Relaxed crystal structures

NaGa(SO4)2 (C2/m), relaxed in r2SCAN:
{"group": "C2/m", "cell": {"a": 7.896, "b": 5.123, "c": 7.079, "beta": 92.17}, "sites": [["Na", "2a", 0, 0, 0], ["Ga", "2c", 0, 0, 0.5], ["S", "4i", 0.362, 0, 0.7179], ["O", "4i", 0.2408, 0, 0.5534], ["O", "4i", 0.2859, 0, 0.8992], ["O", "8j", 0.0273, 0.2637, 0.2986]]}

KNaSO4 (P3), relaxed in r2SCAN:
{"group": "P3", "cell": {"a": 5.568, "c": 7.205}, "sites": [["Na", "1a", 0, 0, 0], ["K", "1a", 0, 0, 0.5014], ["Na", "1b", "1/3", "2/3", 0.7965], ["K", "1c", "2/3", "1/3", 0.1727], ["S", "1b", "1/3", "2/3", 0.2745], ["S", "1c", "2/3", "1/3", 0.734], ["O", "1b", "1/3", "2/3", 0.4784], ["O", "1c", "2/3", "1/3", 0.5314], ["O", "3d", 0.1833, 0.8057, 0.203], ["O", "3d", 0.8782, 0.2679, 0.8072]]}

K3Li(SO4)2 (P-3m1), relaxed in r2SCAN:
{"group": "P-3m1", "cell": {"a": 5.535, "c": 7.22}, "sites": [["Li", "1a", 0, 0, 0], ["K", "1b", 0, 0, 0.5], ["K", "2d", "1/3", "2/3", 0.8213], ["S", "2d", "1/3", "2/3", 0.256], ["O", "2d", "1/3", "2/3", 0.4588], ["O", "6i", 0.1875, 0.8125, 0.1842]]}

NaLiSO4 (Pnma), relaxed in r2SCAN:
{"group": "Pbnm", "cell": {"a": 4.669, "b": 10.982, "c": 6.416}, "sites": [["Li", "4a", 0, 0, 0], ["Na", "4c", 0.9582, 0.2816, 0.25], ["S", "4c", 0.3903, 0.0838, 0.25], ["O", "4c", 0.7057, 0.0797, 0.25], ["O", "4c", 0.2368, 0.459, 0.25], ["O", "8d", 0.2793, 0.147, 0.0622]]}

NaLiSO4 (P212121), relaxed in r2SCAN:
{"group": "P2_12_12_1", "cell": {"a": 4.717, "b": 10.934, "c": 6.436}, "sites": [["Li", "4a", 0.2064, 0.0094, 0.0167], ["Na", "4a", 0.1997, 0.2835, 0.2545], ["S", "4a", 0.6281, 0.085, 0.2401], ["O", "4a", 0.9398, 0.0835, 0.2316], ["O", "4a", 0.4924, 0.4586, 0.2564], ["O", "4a", 0.5059, 0.1478, 0.0564], ["O", "4a", 0.5263, 0.1472, 0.431]]}

KNaSO4 (Cmcm), relaxed in r2SCAN:
{"group": "Cmcm", "cell": {"a": 5.648, "b": 9.386, "c": 7.503}, "sites": [["Na", "4a", 0, 0, 0], ["K", "4c", 0, 0.6814, 0.25], ["S", "4c", 0, 0.332, 0.25], ["O", "8f", 0, 0.2399, 0.0905], ["O", "8g", 0.215, 0.4245, 0.25]]}

Li2SO4 (Fddd), relaxed in PBEsol:
{"group": "Fddd", "origin": 2, "cell": {"a": 5.615, "b": 10.845, "c": 9.248}, "sites": [["S", "8a", 0.125, 0.125, 0.125], ["Li", "16g", 0.125, 0.125, 0.4327], ["O", "32h", 0.9736, 0.0479, 0.2217]]}

NaLi3(SO4)2 (P-3), relaxed in r2SCAN:
{"group": "P-3", "cell": {"a": 5.003, "c": 6.756}, "sites": [["Li", "1a", 0, 0, 0], ["Na", "1b", 0, 0, 0.5], ["Li", "2d", "1/3", "2/3", 0.7661], ["S", "2d", "1/3", "2/3", 0.264], ["O", "2d", "1/3", "2/3", 0.4811], ["O", "6g", 0.0715, 0.7001, 0.191]]}

NaLiSO4 (P31c), relaxed in r2SCAN:
{"group": "P31c", "cell": {"a": 7.597, "c": 9.837}, "sites": [["S", "2a", 0, 0, 0], ["S", "2b", "1/3", "2/3", 0.1939], ["S", "2b", "1/3", "2/3", 0.7624], ["O", "2a", 0, 0, 0.1534], ["O", "2b", "1/3", "2/3", 0.3438], ["O", "2b", "1/3", "2/3", 0.6123], ["O", "6c", 0.2119, 0.1135, 0.9501], ["O", "6c", 0.2295, 0.4551, 0.1416], ["O", "6c", 0.476, 0.1594, 0.3137], ["Na", "6c", 0.0261, 0.545, 0.4885], ["Li", "6c", 0.037, 0.246, 0.2598]]}

NaLi3(SO4)2 (P21), relaxed in r2SCAN:
{"group": "P2_1", "cell": {"a": 8.45, "b": 5.027, "c": 8.801, "beta": 109.49}, "sites": [["S", "2a", 0.0633, 0.0647, 0.2739], ["O", "2a", 0.2258, 0.9924, 0.2561], ["O", "2a", 0.9255, -0.0312, 0.1299], ["O", "2a", 0.0435, 0.9313, 0.4164], ["O", "2a", 0.0552, 0.3556, 0.2889], ["Li", "2a", 0.9341, 0.583, 0.3821], ["Na", "2a", 0.172, 0.5864, 0.1332], ["S", "2a", 0.4464, 0.948, 0.7521], ["O", "2a", 0.2961, 0.0933, 0.7569], ["O", "2a", 0.5827, 0.9878, 0.9067], ["O", "2a", 0.502, 0.0571, 0.6202], ["O", "2a", 0.4077, 0.6612, 0.7221], ["Li", "2a", 0.5404, 0.453, 0.6086], ["Li", "2a", 0.3144, 0.4362, 0.8643]]}

NaLi3(SO4)2 (P3), relaxed in r2SCAN:
{"group": "P3", "cell": {"a": 7.441, "c": 9.639}, "sites": [["S", "1a", 0, 0, 0], ["S", "1a", 0, 0, 0.5064], ["S", "1b", "1/3", "2/3", 0.1891], ["S", "1c", "2/3", "1/3", 0.6929], ["S", "1b", "1/3", "2/3", 0.7885], ["S", "1c", "2/3", "1/3", 0.2532], ["O", "1a", 0, 0, 0.1553], ["O", "1a", 0, 0, 0.6625], ["O", "1b", "1/3", "2/3", 0.3433], ["O", "1c", "2/3", "1/3", 0.8456], ["O", "1b", "1/3", "2/3", 0.6347], ["O", "1c", "2/3", "1/3", 0.0989], ["O", "3d", 0.2143, 0.1281, 0.9481], ["O", "3d", 0.1153, 0.2164, 0.4555], ["O", "3d", 0.282, 0.4579, 0.1392], ["O", "3d", 0.4515, 0.2158, 0.6389], ["O", "3d", 0.4695, 0.1591, 0.3047], ["O", "3d", 0.1249, 0.5105, 0.8391], ["Na", "3d", 0.0269, 0.5365, 0.4908], ["Li", "3d", 0.5938, 0.0523, 0.9879], ["Li", "3d", 0.0584, 0.2568, 0.2594], ["Li", "3d", 0.2531, 0.0262, 0.768]]}
